Relaxed surfaces of Tl3SbS4 (I-43m)

Miller indices refer to the conventional cell with roughly a = 7.7 Å. A slab's termination, or an adsorbate's site, needn't be the most stable one. Unless it was free, the lattice is the bulk crystal's, which may come from another functional.

A (411) slab (24 S, 6 Sb and 18 Tl atoms), relaxed in r2SCAN+rVV10 with the first 21 atoms held:
48
Lattice="10.8425 0 0 -5.4213 11.5002 0 0 0 26.647" pbc="T T F"
S 0 5.396 10.934
Tl -2.711 10.222 11.195
Tl 2.711 10.222 11.195
Sb 0 1.278 12.099
Tl 5.421 1.278 12.099
S 0 9.029 12.219
S 3.494 6.843 12.621
S 7.348 6.843 12.621
S 5.421 10.507 12.741
Tl 2.711 3.833 13.002
Tl 8.132 3.833 13.002
Tl 0 6.389 13.906
Sb 5.421 6.389 13.906
S 0 2.64 14.026
S 3.494 0.454 14.428
S 7.348 0.454 14.428
S 5.421 4.118 14.548
Tl -2.711 8.945 14.809
Tl 2.711 8.945 14.809
Tl 0 0 15.713
Sb 5.421 0 15.713
S 3.891 2.705 7.055
S 7.654 3.309 7.543
Tl 3.11 0.032 7.947
Sb 5.681 2.588 8.537
Tl -0.48 2.824 8.554
S -1.602 8.246 8.879
Tl 2.474 4.619 9.045
S 5.704 0.324 9.22
S 2.233 7.909 9.191
Tl 7.983 5.557 9.675
Tl 5.041 7.248 10.214
Sb 0.167 7.672 10.271
S 5.169 3.993 10.422
S 1.867 1.74 10.74
S 8.934 1.745 10.794
S 5.432 7.646 15.886
S 1.996 5.559 16.06
S 0.036 9.19 16.192
S -1.879 5.865 16.301
Tl 7.888 2.855 16.508
Tl 2.691 2.53 16.557
Sb 0.083 5.128 17.443
Tl 4.733 5.188 17.378
S 5.402 1.277 17.634
S -0.101 2.819 17.807
Tl -1.833 8.101 18.37
S 0.22 6.394 19.353

A (100) slab (12 S, 3 Sb and 9 Tl atoms), relaxed in r2SCAN+rVV10 with the first 8 atoms held:
24
Lattice="7.6668 0 0 0 7.6668 0 0 0 24.7919" pbc="T T F"
S 5.196 2.471 11.033
S 2.471 5.196 11.033
Tl 0 0 12.396
Tl 3.833 0 12.396
Tl 0 3.833 12.396
Sb 3.833 3.833 12.396
S 2.471 2.471 13.758
S 5.196 5.196 13.758
S 6.301 1.365 7.331
S 1.365 6.301 7.331
Sb 0 0 8.616
Tl 3.833 0 8.637
Tl 0 3.833 8.637
Tl 3.833 3.833 8.706
S 1.383 1.383 10.006
S 6.283 6.283 10.006
S 6.283 1.383 14.786
S 1.383 6.283 14.786
Tl 3.833 3.833 16.086
Sb 0 0 16.175
Tl 3.833 0 16.154
Tl 0 3.833 16.154
S 1.365 1.365 17.461
S 6.301 6.301 17.461

A (100) slab (20 S, 5 Sb and 15 Tl atoms), relaxed in r2SCAN+rVV10 with the first 12 atoms held:
40
Lattice="7.6668 0 0 0 7.6668 0 0 0 32.4587" pbc="T T F"
S 2.471 2.471 13.758
S 5.196 5.196 13.758
S 6.304 1.363 14.867
S 1.363 6.304 14.867
Sb 0 0 16.229
Tl 3.833 0 16.229
Tl 0 3.833 16.229
Tl 3.833 3.833 16.229
S 1.363 1.363 17.592
S 6.304 6.304 17.592
S 5.196 2.471 18.7
S 2.471 5.196 18.7
S 6.298 1.369 7.329
S 1.369 6.298 7.329
Sb 0 0 8.609
Tl 3.833 0 8.641
Tl 0 3.833 8.641
Tl 3.833 3.833 8.641
S 1.377 1.377 10.006
S 6.289 6.289 10.006
S 5.156 2.511 10.962
S 2.511 5.156 10.962
Tl 3.833 0 12.343
Tl 0 3.833 12.343
Tl 0 0 12.385
Sb 3.833 3.833 12.407
Tl 0 0 20.073
Tl 3.833 0 20.116
Tl 0 3.833 20.116
Sb 3.833 3.833 20.052
S 2.511 2.511 21.497
S 5.156 5.156 21.497
S 6.289 1.377 22.453
S 1.377 6.289 22.453
Tl 3.833 0 23.817
Tl 0 3.833 23.817
Tl 3.833 3.833 23.818
Sb 0 0 23.85
S 1.369 1.369 25.13
S 6.298 6.298 25.13
